Relaxed structures: Pm-3m LaPd3(111) on Immm Li2PdO2(011)

2 cells of LaPd3(111) on 4 of Li2PdO2(011), with [10-1] along [100]; the film is strained by +1.0% and −3.5% in the plane and +1.4% along its normal. The learned potential PET-MAD placed the film on the substrate, for up to three pairs of terminations. DFT then relaxed up to 6 Å on each side of the interface, with the rest of the substrate held and the rest of the film rigid, and the same atoms of each slab alone.

The interface (10 La, 56 Li, 56 O and 58 Pd atoms), relaxed in r2SCAN+rVV10:
180
Lattice="-5.9769 0 0 0 -9.8902 0 0 0 48" pbc="T T F"
Li -4.474 -8.725 6.645
Li -1.486 -8.725 6.645
Li -5.969 -3.78 6.645
Li -2.98 -3.78 6.645
O -5.972 -7.637 7.073
O -2.984 -7.637 7.073
O -4.478 -2.692 7.073
O -1.49 -2.692 7.073
Pd -4.478 -6.331 7.561
Pd -1.49 -6.331 7.561
Pd -5.973 -1.386 7.561
Pd -2.984 -1.386 7.561
O -5.974 -5.039 8.062
O -2.985 -5.039 8.062
O -4.479 -0.093 8.062
O -1.491 -0.093 8.062
Li -5.973 -8.753 8.632
Li -2.985 -8.753 8.632
Li -4.479 -3.808 8.632
Li -1.491 -3.808 8.632
Li -5.973 -5.386 9.96
Li -2.984 -5.386 9.96
Li -4.478 -0.441 9.96
Li -1.49 -0.441 9.96
O -5.976 -9.079 10.492
O -2.987 -9.079 10.492
O -4.481 -4.134 10.492
O -1.493 -4.134 10.492
Pd -4.482 -7.793 11.001
Pd -1.494 -7.793 11.001
Pd -5.976 -2.848 11.001
Pd -2.988 -2.848 11.001
O -2.988 -6.51 11.511
O 0 -6.51 11.511
O -4.483 -1.564 11.511
O -1.494 -1.564 11.511
Li -4.483 -5.251 12.024
Li -1.494 -5.251 12.024
Li -2.988 -0.305 12.024
Li 0 -0.305 12.024
Li -2.988 -6.8 13.407
Li 0 -6.8 13.407
Li -4.483 -1.855 13.407
Li -1.494 -1.855 13.407
O -4.483 -5.542 13.92
O -1.494 -5.542 13.92
O -2.988 -0.596 13.92
O 0 -0.596 13.92
Pd -4.483 -9.202 14.443
Pd -1.494 -9.202 14.443
Pd -2.988 -4.257 14.443
Pd 0 -4.257 14.443
O -2.988 -7.918 14.967
O 0 -7.918 14.967
O -4.483 -2.973 14.967
O -1.494 -2.973 14.967
Li -4.483 -6.659 15.48
Li -1.494 -6.659 15.48
Li -2.988 -1.714 15.48
Li 0 -1.714 15.48
Li -2.988 -8.209 16.863
Li 0 -8.209 16.863
Li -4.483 -3.264 16.863
Li -1.494 -3.264 16.863
O -4.483 -6.95 17.376
O -1.494 -6.95 17.376
O -2.988 -2.005 17.376
O 0 -2.005 17.376
Pd -2.988 -5.665 17.9
Pd 0 -5.665 17.9
Pd -4.483 -0.72 17.9
Pd -1.494 -0.72 17.9
O -2.988 -9.326 18.423
O 0 -9.326 18.423
O -4.483 -4.381 18.423
O -1.494 -4.381 18.423
Li -4.483 -8.067 18.936
Li -1.494 -8.067 18.936
Li -2.988 -3.122 18.936
Li 0 -3.122 18.936
Li -2.988 -9.617 20.319
Li 0 -9.617 20.319
Li -4.483 -4.672 20.319
Li -1.494 -4.672 20.319
O -4.483 -8.358 20.832
O -1.494 -8.358 20.832
O -2.988 -3.413 20.832
O 0 -3.413 20.832
Pd -2.988 -7.074 21.356
Pd 0 -7.074 21.356
Pd -4.483 -2.128 21.356
Pd -1.494 -2.128 21.356
O -4.483 -5.789 21.879
O -1.494 -5.789 21.879
O -2.988 -0.844 21.879
O 0 -0.844 21.879
Li -4.483 -9.475 22.392
Li -1.494 -9.475 22.392
Li -2.988 -4.53 22.392
Li 0 -4.53 22.392
Li -4.483 -6.08 23.776
Li -1.494 -6.08 23.776
Li -2.988 -1.135 23.776
Li 0 -1.135 23.776
O -4.483 -9.766 24.289
O -1.494 -9.766 24.289
O -2.988 -4.821 24.289
O 0 -4.821 24.289
Pd -2.989 -8.488 24.828
Pd -0.001 -8.482 24.813
Pd -4.483 -3.537 24.801
Pd -1.493 -3.539 24.805
O -1.492 -7.201 25.343
O -5.975 -2.257 25.327
O -2.989 -2.245 25.298
O -4.488 -7.205 25.352
Li -2.999 -5.954 25.806
Li -4.509 -0.987 25.829
Li -1.468 -0.997 25.804
Li -5.973 -5.934 25.879
Li -1.498 -7.469 27.249
Li -5.97 -2.511 27.237
Li -2.993 -2.481 27.152
Li -4.499 -7.482 27.278
O -3.006 -6.166 27.657
O -4.492 -1.251 27.719
O -1.476 -1.224 27.665
O -0.009 -6.241 27.822
Pd -2.984 -9.851 28.187
Pd -1.51 -4.911 28.238
Pd -5.976 -9.861 28.349
Pd -4.493 -4.911 28.273
O -2.984 -3.596 28.641
O -1.56 -8.576 28.823
O -4.41 -8.589 28.914
O -0.031 -3.627 28.881
Li -4.399 -2.428 29.236
Li -1.548 -2.314 29.197
Li -3.009 -7.042 29.291
Li -0.063 -7.46 29.373
La -3.336 -9.354 31.143
La -0.279 -4.402 31.202
Pd -3.292 -4.423 31.506
Pd -0.327 -9.396 31.581
Pd -4.815 -6.889 31.647
Pd -1.731 -6.91 31.641
Pd -1.896 -1.96 31.692
Pd -4.758 -1.94 31.7
Pd -4.781 -8.575 33.921
Pd -1.84 -8.576 33.93
Pd -4.812 -3.638 33.938
Pd -1.785 -3.64 33.942
La -3.293 -6.079 33.968
Pd -0.307 -6.068 33.966
Pd -3.312 -1.106 33.99
La -0.326 -1.136 33.996
Pd -3.305 -7.744 36.39
La -0.316 -7.744 36.39
Pd -4.799 -5.272 36.39
Pd -1.811 -5.272 36.39
La -3.305 -2.799 36.39
Pd -0.316 -2.799 36.39
Pd -4.799 -0.327 36.39
Pd -1.811 -0.327 36.39
La -3.303 -9.394 38.811
Pd -0.315 -9.409 38.842
Pd -4.759 -6.898 38.838
Pd -1.849 -6.901 38.839
Pd -3.304 -4.464 38.842
La -0.315 -4.449 38.811
Pd -4.837 -1.956 38.839
Pd -1.77 -1.953 38.838
Pd -4.822 -8.576 41.164
Pd -1.79 -8.576 41.166
Pd -0.316 -6.118 41.162
Pd -4.778 -3.63 41.166
Pd -1.833 -3.631 41.164
Pd -3.305 -1.173 41.162
La -3.31 -6.103 41.456
La -0.322 -1.158 41.456

The strained slab of Pm-3m LaPd3(111) alone (10 La and 30 Pd atoms), relaxed in r2SCAN+rVV10:
40
Lattice="-5.9769 0 0 0 -9.8902 0 0 0 24" pbc="T T F"
La -3.319 -9.36 6.924
La -0.331 -4.415 6.924
Pd -0.326 -9.343 7.237
Pd -4.841 -6.901 7.234
Pd -1.789 -6.902 7.234
Pd -3.314 -4.397 7.236
Pd -4.777 -1.958 7.233
Pd -1.852 -1.956 7.234
Pd -4.777 -8.572 9.557
Pd -1.852 -8.572 9.557
La -3.315 -6.082 9.582
Pd -0.326 -6.072 9.555
Pd -4.841 -3.627 9.557
Pd -1.789 -3.626 9.557
Pd -3.315 -1.127 9.555
La -0.326 -1.137 9.582
Pd -3.315 -7.742 11.999
La -0.326 -7.742 11.999
Pd -4.809 -5.269 11.999
Pd -1.821 -5.269 11.999
La -3.315 -2.796 11.999
Pd -0.326 -2.796 11.999
Pd -4.809 -0.324 11.999
Pd -1.821 -0.324 11.999
La -3.313 -9.392 14.421
Pd -4.769 -6.895 14.448
Pd -1.859 -6.898 14.449
La -0.325 -4.447 14.421
Pd -4.847 -1.953 14.449
Pd -1.78 -1.95 14.448
Pd -0.325 -9.406 14.452
Pd -3.313 -4.461 14.452
Pd -4.832 -8.574 16.774
Pd -1.8 -8.573 16.776
Pd -0.326 -6.115 16.772
Pd -4.788 -3.628 16.776
Pd -1.843 -3.629 16.774
Pd -3.315 -1.17 16.772
La -3.32 -6.101 17.066
La -0.332 -1.155 17.066
